Relaxed structures: P-3m1 Pr2O3(01-11) on P3221 SiO2(10-10)

3 cells of Pr2O3(01-11) on 3 of SiO2(10-10), with [1-213] along [1-21-3]; the film is strained by +2.6% and −4.6% in the plane and +2.5% along its normal. The learned potential PET-MAD placed the film on the substrate, for up to three pairs of terminations. DFT then relaxed up to 6 Å on each side of the interface, with the rest of the substrate held and the rest of the film rigid, and the same atoms of each slab alone.

The interface (153 O, 42 Pr and 45 Si atoms), relaxed in r2SCAN+rVV10:
240
Lattice="4.874 5.3827 0 -9.748 5.3827 0 0 0 56" pbc="T T F"
O -5.275 4.505 6.781
O -0.401 4.505 6.781
O -5.275 9.888 6.781
Si -4.905 3.753 8.033
Si -0.031 3.753 8.033
Si -4.905 9.136 8.033
O -0.739 2.419 8.575
O -5.613 7.802 8.575
O -0.739 7.802 8.575
O -3.799 4.196 9.129
O 1.075 4.196 9.129
O -3.799 9.578 9.129
O -7.62 6.56 9.719
O -2.746 6.56 9.719
O 2.128 6.56 9.719
Si -1.279 1.794 9.964
Si -6.153 7.177 9.964
Si -1.279 7.177 9.964
Si -8.588 5.38 10.24
Si -3.714 5.38 10.24
Si 1.16 5.38 10.24
O -0.319 0.599 10.471
O -5.193 5.982 10.471
O -0.319 5.982 10.471
O -1.312 2.972 11.067
O -6.186 8.355 11.067
O -1.312 8.355 11.067
O -8.052 4.76 11.624
O -3.178 4.76 11.624
O 1.696 4.76 11.624
Si -2.255 3.579 12.227
Si 2.619 3.579 12.227
Si -2.255 8.961 12.227
O -3.198 2.396 12.791
O 1.676 2.396 12.791
O -3.198 7.778 12.791
O -6.204 4.193 13.392
O -1.33 4.193 13.392
O 3.544 4.193 13.392
O -0.345 1.19 13.96
O -5.219 6.573 13.96
O -0.345 6.573 13.96
Si 1.132 1.794 14.186
Si -3.742 7.177 14.186
Si 1.132 7.177 14.186
Si -6.179 5.383 14.486
Si -1.305 5.383 14.486
Si 3.569 5.383 14.486
O -7.656 5.987 14.712
O -2.782 5.987 14.712
O 2.092 5.987 14.712
O -3.767 2.984 15.28
O 1.107 2.984 15.28
O -3.767 8.367 15.28
O -5.636 4.779 15.878
O -0.762 4.779 15.878
O 4.112 4.779 15.878
Si -4.701 3.589 16.447
Si 0.173 3.589 16.447
Si -4.701 8.971 16.447
O -0.762 2.398 17.015
O -5.636 7.781 17.015
O -0.762 7.781 17.015
O -3.767 4.193 17.613
O 1.107 4.193 17.613
O -3.767 9.575 17.613
O -7.656 6.573 18.181
O -2.782 6.573 18.181
O 2.092 6.573 18.181
Si -1.305 1.794 18.407
Si -6.179 7.177 18.407
Si -1.305 7.177 18.407
Si -8.616 5.383 18.707
Si -3.742 5.383 18.707
Si 1.132 5.383 18.707
O -0.345 0.604 18.933
O -5.219 5.987 18.933
O -0.345 5.987 18.933
O -1.33 2.984 19.501
O -6.204 8.367 19.501
O -1.33 8.367 19.501
O -8.073 4.779 20.099
O -3.199 4.779 20.099
O 1.675 4.779 20.099
Si -2.264 3.589 20.668
Si 2.61 3.589 20.668
Si -2.264 8.971 20.668
O -3.199 2.398 21.236
O 1.675 2.398 21.236
O -3.199 7.781 21.236
O -6.204 4.193 21.834
O -1.33 4.193 21.834
O 3.544 4.193 21.834
O -0.345 1.19 22.402
O -5.219 6.573 22.402
O -0.345 6.573 22.402
Si 1.132 1.794 22.628
Si -3.742 7.177 22.628
Si 1.132 7.177 22.628
Si -6.191 5.392 22.915
Si -1.292 5.382 22.925
Si 3.578 5.371 22.939
O -7.674 5.975 23.147
O -2.77 5.986 23.146
O 2.105 5.997 23.158
O 1.214 3.048 23.654
O -3.836 2.957 23.758
O -3.844 8.276 23.799
O 4.11 4.72 24.324
O -5.674 4.802 24.311
O -0.676 4.831 24.313
Si 0.307 3.655 24.84
Si -4.646 3.724 24.922
Si -4.816 8.852 24.948
O -0.59 2.41 25.31
O -5.825 7.759 25.596
O -3.597 4.557 25.826
O -0.7 8.109 25.805
O 1.26 4.257 26.011
O 2.068 6.812 26.209
O -3.831 9.303 26.153
Si -1.272 1.817 26.641
O -7.657 6.227 26.663
Si 1.291 5.584 26.931
O -0.557 0.377 26.998
O -2.715 6.796 27.044
Si -6.314 7.08 26.994
Si -8.792 5.196 27.125
Si -1.174 7.319 27.114
Si -3.626 5.428 27.184
O -0.27 5.965 27.264
O -5.145 6.019 27.509
O -1.043 2.76 27.881
O -6.706 8.04 28.212
O -3.227 4.558 28.448
O 1.912 5.526 28.415
O -0.958 8.113 28.516
O -8.682 4.802 28.703
Pr 3.596 4.539 29.629
Pr 0.307 6.454 29.914
Pr -2.916 8.229 29.883
Pr -1.395 3.425 29.957
Pr -7.906 6.922 30.168
Pr -4.577 5.099 30.279
O 0.978 3.882 30.423
O -1.993 5.926 30.43
O -5.158 7.495 30.403
O -0.441 1.254 30.613
O -3.566 2.991 30.841
O -6.825 4.831 30.794
O 3.464 4.381 31.957
O 0.258 6.198 32.184
O -2.985 8.044 32.169
O -7.739 7.043 32.73
Pr 1.261 4.221 32.819
Pr -5.212 7.886 32.813
O -4.444 5.259 32.854
Pr -1.945 6.076 32.869
Pr -0.462 0.911 33.038
O -1.212 3.436 33.069
Pr -3.618 2.695 33.227
Pr -6.911 4.525 33.198
O 2.324 6.142 33.997
O -0.937 8.017 34.028
O -4.235 9.824 33.984
O 1.104 3.809 35.126
O -2.145 5.604 35.126
O -5.394 7.398 35.126
Pr -1.111 3.679 35.871
Pr -4.361 5.474 35.871
Pr -7.61 7.268 35.871
O -0.302 1.091 36.082
O -3.552 2.886 36.082
O -6.801 4.68 36.082
Pr 2.129 5.68 36.285
Pr -1.121 7.474 36.285
Pr -4.37 9.268 36.285
O 3.164 3.758 37.033
O -0.085 5.552 37.033
O -3.335 7.346 37.033
O -1.291 3.218 38.136
O -4.54 5.012 38.136
O -7.789 6.806 38.136
Pr -0.257 1.293 38.88
Pr -3.506 3.088 38.88
Pr -6.755 4.882 38.88
O 2.177 5.883 39.092
O -1.073 7.677 39.092
O -4.322 9.471 39.092
Pr 2.983 3.294 39.294
Pr -0.266 5.088 39.294
Pr -3.516 6.883 39.294
O 0.769 3.166 40.042
O -2.48 4.961 40.042
O -5.73 6.755 40.042
O -0.436 0.832 41.145
O -3.685 2.626 41.145
O -6.935 4.421 41.145
Pr 2.222 6.085 41.89
Pr -1.027 7.879 41.89
Pr -4.276 9.673 41.89
O 3.031 3.497 42.101
O -0.218 5.291 42.101
O -3.468 7.085 42.101
Pr 0.588 2.702 42.304
Pr -2.661 4.497 42.304
Pr -5.91 6.291 42.304
O -1.626 2.575 43.052
O -4.875 4.369 43.052
O -8.125 6.163 43.052
O 2.08 5.635 44.188
O -1.169 7.429 44.188
O -4.418 9.223 44.188
Pr 3.134 3.698 44.934
Pr -0.115 5.493 44.934
Pr -3.365 7.287 44.934
O 0.683 2.913 45.268
O -2.566 4.707 45.268
O -5.815 6.502 45.268
Pr -1.78 2.156 45.404
Pr -5.03 3.95 45.404
Pr -8.279 5.745 45.404
O 4.128 5.569 46.14
O 0.878 7.363 46.14
O -2.371 9.157 46.14
O -0.243 5.079 47.202
O -3.492 6.874 47.202
O -6.742 8.668 47.202
O -1.627 2.502 48.032
Pr 0.815 3.158 47.952
O -4.876 4.296 48.032
Pr -2.434 4.952 47.952
O -8.126 6.091 48.032
Pr -5.684 6.747 47.952
Pr 4.006 5.123 48.431
Pr 0.757 6.917 48.431
Pr -2.493 8.711 48.431
O 1.804 4.98 49.112
O -1.445 6.774 49.112
O -4.694 8.568 49.112

The strained slab of P-3m1 Pr2O3(01-11) alone (63 O and 42 Pr atoms), relaxed in r2SCAN+rVV10:
105
Lattice="4.874 5.3827 0 -9.748 5.3827 0 0 0 33.6" pbc="T T F"
O -2.354 1.415 6.818
O -5.603 3.209 6.819
O -8.852 5.004 6.818
Pr 3.579 4.89 7.542
Pr 0.33 6.684 7.542
Pr -2.919 8.479 7.542
O 1.095 3.874 7.911
O -2.154 5.669 7.912
O -5.404 7.463 7.911
Pr -1.362 3.23 8.011
Pr -4.611 5.025 8.012
Pr -7.861 6.819 8.01
O -0.304 1.312 8.745
O -3.554 3.106 8.745
O -6.804 4.9 8.745
O 3.446 4.395 9.801
O 0.197 6.189 9.801
O -3.053 7.984 9.801
Pr 1.238 4.234 10.52
Pr -2.012 6.029 10.52
Pr -5.261 7.823 10.52
O -1.236 3.456 10.674
O -4.485 5.251 10.674
O -7.734 7.045 10.675
Pr -0.44 0.876 10.997
Pr -3.689 2.67 10.997
Pr -6.939 4.464 10.997
O 2.246 6.131 11.735
O -1.004 7.926 11.735
O -4.253 9.72 11.735
O 1.072 3.793 12.839
O -2.178 5.587 12.839
O -5.427 7.381 12.839
Pr -1.144 3.663 13.584
Pr -4.393 5.457 13.584
Pr -7.642 7.251 13.584
O -0.335 1.075 13.795
O -3.584 2.869 13.795
O -6.834 4.664 13.795
Pr 2.096 5.663 13.998
Pr -1.153 7.458 13.998
Pr -4.403 9.252 13.998
O 3.131 3.741 14.746
O -0.118 5.536 14.746
O -3.367 7.33 14.746
O -1.323 3.201 15.848
O -4.572 4.996 15.848
O -7.822 6.79 15.848
Pr -0.289 1.277 16.593
Pr -3.539 3.071 16.593
Pr -6.788 4.866 16.593
O 2.144 5.866 16.805
O -1.105 7.661 16.805
O -4.355 9.455 16.805
Pr 2.951 3.278 17.007
Pr -0.299 5.072 17.007
Pr -3.548 6.866 17.007
O 0.736 3.15 17.755
O -2.513 4.944 17.755
O -5.762 6.738 17.755
O -0.469 0.816 18.858
O -3.718 2.61 18.858
O -6.968 4.404 18.858
Pr 2.19 6.068 19.603
Pr -1.06 7.862 19.603
Pr -4.309 9.657 19.603
O 2.998 3.48 19.814
O -0.251 5.275 19.814
O -3.5 7.069 19.814
Pr 0.556 2.686 20.017
Pr -2.694 4.48 20.017
Pr -5.943 6.274 20.017
O -1.659 2.558 20.765
O -4.908 4.353 20.765
O -8.157 6.147 20.765
O 2.048 5.618 21.901
O -1.202 7.413 21.901
O -4.451 9.207 21.901
Pr 3.101 3.682 22.647
Pr -0.148 5.476 22.647
Pr -3.397 7.27 22.647
O 0.651 2.897 22.98
O -2.599 4.691 22.98
O -5.848 6.485 22.98
Pr -1.813 2.14 23.117
Pr -5.062 3.934 23.117
Pr -8.312 5.728 23.117
O 4.095 5.552 23.853
O 0.846 7.347 23.853
O -2.404 9.141 23.853
O -0.276 5.063 24.915
O -3.525 6.857 24.915
O -6.774 8.651 24.915
O -1.659 2.486 25.745
Pr 0.782 3.142 25.665
O -4.909 4.28 25.745
Pr -2.467 4.936 25.665
O -8.158 6.074 25.745
Pr -5.716 6.73 25.665
Pr 3.974 5.106 26.144
Pr 0.724 6.9 26.144
Pr -2.525 8.695 26.144
O 1.772 4.963 26.825
O -1.478 6.758 26.825
O -4.727 8.552 26.825
